Relaxed structures from a DFT study of the reaction C3H9Si* + H2 → C3H10Si + H* at a full inhibitor layer of (dimethylamino)trimethylsilane (bound by SiMe3(NMe2) → SiC3H9* + C2H6N*; 1.3 per nm²) on bare C54-TiSi2(001)

They can include metastable forms and reference structures, such as a clean host or a free molecule. Learned potentials proposed many of the starting structures, and made any amorphous part.

A slab (C10H30N2Si66Ti32), relaxed in r2SCAN+rVV10 with the first 48 atoms held:
140
Lattice="12.5473 0 0 -1.763 12.492 0 0 0 27.5" pbc="T T F"
Si 4.962 0.254 6
Ti 2.242 0.781 6
Si 12.07 1.307 6
Si 9.447 1.816 6
Ti 6.727 2.342 6
Si 4.008 2.869 6
Si 1.384 3.377 6
Ti 11.212 3.904 6
Si 8.493 4.43 6
Si 5.869 4.939 6
Ti 3.15 5.465 6
Si 0.43 5.992 6
Si 10.354 6.5 6
Ti 7.634 7.027 6
Si 4.915 7.553 6
Si 2.292 8.062 6
Ti -0.428 8.588 6
Si 9.4 9.115 6
Si 6.776 9.623 6
Ti 4.057 10.15 6
Si 1.338 10.676 6
Si -1.286 11.184 6
Ti 8.542 11.711 6
Si 5.822 12.238 6
Ti 0 0 8.127
Si 9.828 0.527 8.127
Si 7.204 1.035 8.127
Ti 4.485 1.562 8.127
Si 1.765 2.088 8.127
Si 11.689 2.596 8.127
Ti 8.97 3.123 8.127
Si 6.25 3.65 8.127
Si 3.627 4.158 8.127
Ti 0.907 4.684 8.127
Si 10.735 5.211 8.127
Si 8.112 5.719 8.127
Ti 5.392 6.246 8.127
Si 2.673 6.773 8.127
Si 0.049 7.281 8.127
Ti 9.877 7.808 8.127
Si 7.158 8.334 8.127
Si 4.534 8.842 8.127
Ti 1.815 9.369 8.127
Si -0.905 9.896 8.127
Si 9.019 10.404 8.127
Ti 6.299 10.931 8.127
Si 3.58 11.457 8.127
Si 0.956 11.965 8.127
Ti 6.262 0.009 10.238
Ti 2.701 3.122 10.222
Ti -0.876 6.219 10.218
Si 0.952 8.252 10.231
Si 7.183 12.048 10.228
Si 3.547 0.547 10.298
Si 0.924 1.054 10.264
Si 8.022 2.091 10.275
Si 5.428 2.549 10.296
Si -0.022 3.67 10.275
Si 9.902 4.142 10.26
Ti 7.169 4.7 10.298
Si 4.463 5.192 10.285
Si 1.866 5.677 10.32
Si 8.95 6.767 10.252
Si 6.324 7.277 10.287
Si 10.817 8.821 10.286
Si 5.356 9.957 10.266
Si 2.7 10.422 10.263
Si 9.851 11.46 10.282
Ti 10.773 1.571 10.384
Ti 3.631 7.786 10.364
Ti 8.087 9.35 10.395
Ti 0.013 10.96 10.383
Si 0.452 9.364 12.245
Si 7.73 3.344 12.343
Ti 9.399 5.461 12.34
Si 11.149 7.443 12.31
Ti 5.816 8.658 12.311
Si 3.071 9.26 12.33
Si 7.583 10.938 12.252
Si 11.473 0.105 12.4
Si 5.729 1.177 12.444
Si 3.157 1.895 12.357
Ti 0.497 2.388 12.371
Ti 5.005 3.859 12.392
Si 2.331 4.34 12.423
Si -0.47 4.93 12.387
Si 4.913 11.238 12.42
Ti 8.446 0.8 12.453
Si 6.652 6.136 12.462
Ti 1.353 6.977 12.478
Ti 10.254 10.074 12.45
Ti 2.169 11.663 12.492
Si 10.336 2.983 12.554
Si 4.105 6.409 12.571
Si 8.627 7.914 12.606
Si -0.319 12.474 12.626
N 9.13 8.892 14.177
N 0.582 11.917 14.206
H 7.236 9.866 14.342
H -0.447 10.062 14.347
H 9.257 0.179 14.688
H 3.169 1.323 14.723
H 7.954 1.425 14.745
H 1.033 6.13 14.669
H 10.856 7.752 14.706
H 1.206 7.925 14.677
Si 3.506 6.812 14.834
Si 10.24 2.506 14.86
C 8.046 9.483 14.974
C -0.023 10.839 14.992
C 8.948 1.139 15.13
C 1.618 6.979 15.065
C 2.794 0.418 15.201
C 9.988 8.221 15.172
H 3.956 9.257 15.239
H 12.152 0.967 15.34
H 8.692 4.407 15.35
H 3.528 4.387 15.424
H 0.115 2.657 15.47
H 10.387 4.868 15.598
H 5.36 8.26 15.642
H 8.412 10.326 15.572
H 0.724 10.351 15.631
H -0.825 11.23 15.634
C 11.847 1.957 15.688
C 9.656 4.065 15.741
H 5.111 5.132 15.706
H 9.43 7.445 15.712
C 4.268 8.311 15.689
H 7.622 8.735 15.657
C 4.031 5.283 15.798
H 1.84 12.482 15.803
H 1.973 0.699 15.873
H 10.342 8.955 15.906
H 1.388 6.99 16.136
H 8.779 0.925 16.191
H 3.99 8.328 16.749
H 11.738 1.919 16.778
H 9.543 3.902 16.817
H 3.794 5.39 16.862

A slab (C10H30N2Si66Ti32), relaxed in r2SCAN+rVV10 with the first 48 atoms held:
140
Lattice="12.5473 0 0 -1.763 12.492 0 0 0 27.5" pbc="T T F"
Si 4.962 0.254 6
Ti 2.242 0.781 6
Si 12.07 1.307 6
Si 9.447 1.816 6
Ti 6.727 2.342 6
Si 4.008 2.869 6
Si 1.384 3.377 6
Ti 11.212 3.904 6
Si 8.493 4.43 6
Si 5.869 4.939 6
Ti 3.15 5.465 6
Si 0.43 5.992 6
Si 10.354 6.5 6
Ti 7.634 7.027 6
Si 4.915 7.553 6
Si 2.292 8.062 6
Ti -0.428 8.588 6
Si 9.4 9.115 6
Si 6.776 9.623 6
Ti 4.057 10.15 6
Si 1.338 10.676 6
Si -1.286 11.184 6
Ti 8.542 11.711 6
Si 5.822 12.238 6
Ti 0 0 8.127
Si 9.828 0.527 8.127
Si 7.204 1.035 8.127
Ti 4.485 1.562 8.127
Si 1.765 2.088 8.127
Si 11.689 2.596 8.127
Ti 8.97 3.123 8.127
Si 6.25 3.65 8.127
Si 3.627 4.158 8.127
Ti 0.907 4.684 8.127
Si 10.735 5.211 8.127
Si 8.112 5.719 8.127
Ti 5.392 6.246 8.127
Si 2.673 6.773 8.127
Si 0.049 7.281 8.127
Ti 9.877 7.808 8.127
Si 7.158 8.334 8.127
Si 4.534 8.842 8.127
Ti 1.815 9.369 8.127
Si -0.905 9.896 8.127
Si 9.019 10.404 8.127
Ti 6.299 10.931 8.127
Si 3.58 11.457 8.127
Si 0.956 11.965 8.127
Ti 6.262 0.01 10.239
Ti 2.7 3.122 10.22
Ti -0.877 6.221 10.219
Si 0.95 8.254 10.232
Si 7.182 12.049 10.227
Si 3.549 0.544 10.296
Si 0.925 1.053 10.264
Si 8.022 2.093 10.275
Si 5.426 2.55 10.295
Si -0.021 3.671 10.276
Si 9.901 4.143 10.259
Ti 7.169 4.701 10.298
Si 4.462 5.192 10.283
Si 1.865 5.679 10.318
Si 8.95 6.767 10.252
Si 6.323 7.277 10.287
Si 10.817 8.822 10.287
Si 5.356 9.957 10.266
Si 2.702 10.42 10.265
Si 9.851 11.46 10.282
Ti 10.773 1.571 10.384
Ti 3.63 7.787 10.365
Ti 8.086 9.35 10.395
Ti 0.013 10.959 10.384
Si 0.46 9.367 12.25
Si 7.727 3.346 12.344
Ti 9.4 5.462 12.341
Si 11.151 7.446 12.311
Ti 5.82 8.658 12.311
Si 3.076 9.26 12.335
Si 7.587 10.941 12.251
Si 11.476 0.106 12.401
Si 5.729 1.182 12.443
Si 3.155 1.895 12.352
Ti 0.497 2.387 12.371
Ti 5.001 3.859 12.391
Si 2.327 4.342 12.417
Si -0.473 4.933 12.387
Si 4.918 11.237 12.418
Ti 8.447 0.802 12.453
Si 6.652 6.133 12.46
Ti 1.353 6.976 12.478
Ti 10.252 10.075 12.451
Ti 2.172 11.666 12.493
Si 10.332 2.981 12.551
Si 4.1 6.403 12.569
Si 8.629 7.914 12.605
Si -0.319 12.472 12.627
N 9.125 8.892 14.176
N 0.589 11.926 14.208
H 7.226 9.858 14.337
H -0.425 10.063 14.358
H 9.278 0.183 14.694
H 3.158 1.342 14.71
H 1 6.141 14.671
H 10.858 7.766 14.71
H 1.218 7.93 14.681
H 7.962 1.415 14.755
Si 3.489 6.757 14.834
Si 10.238 2.518 14.86
C 8.033 9.473 14.97
C -0.004 10.845 15
C 8.96 1.14 15.137
C 1.605 6.975 15.07
C 2.785 0.44 15.196
C 9.986 8.228 15.173
H 12.169 1.004 15.344
H 8.672 4.405 15.344
H 3.982 9.179 15.296
H 3.45 4.32 15.383
H 0.114 2.702 15.467
H 10.362 4.882 15.6
H 5.396 8.158 15.591
H 7.608 8.718 15.645
H 8.392 10.312 15.578
H 0.747 10.367 15.639
H -0.808 11.233 15.642
C 11.854 1.993 15.687
C 9.638 4.073 15.738
H 5.042 5.027 15.709
H 9.432 7.448 15.712
C 4.308 8.218 15.699
H 3.591 0.027 15.811
C 3.963 5.2 15.781
H 1.957 0.724 15.856
H 10.331 8.965 15.907
H 1.375 6.989 16.14
H 8.798 0.926 16.199
H 11.744 1.958 16.777
H 9.522 3.907 16.814
H 3.708 5.293 16.842
H 4.088 8.202 16.772
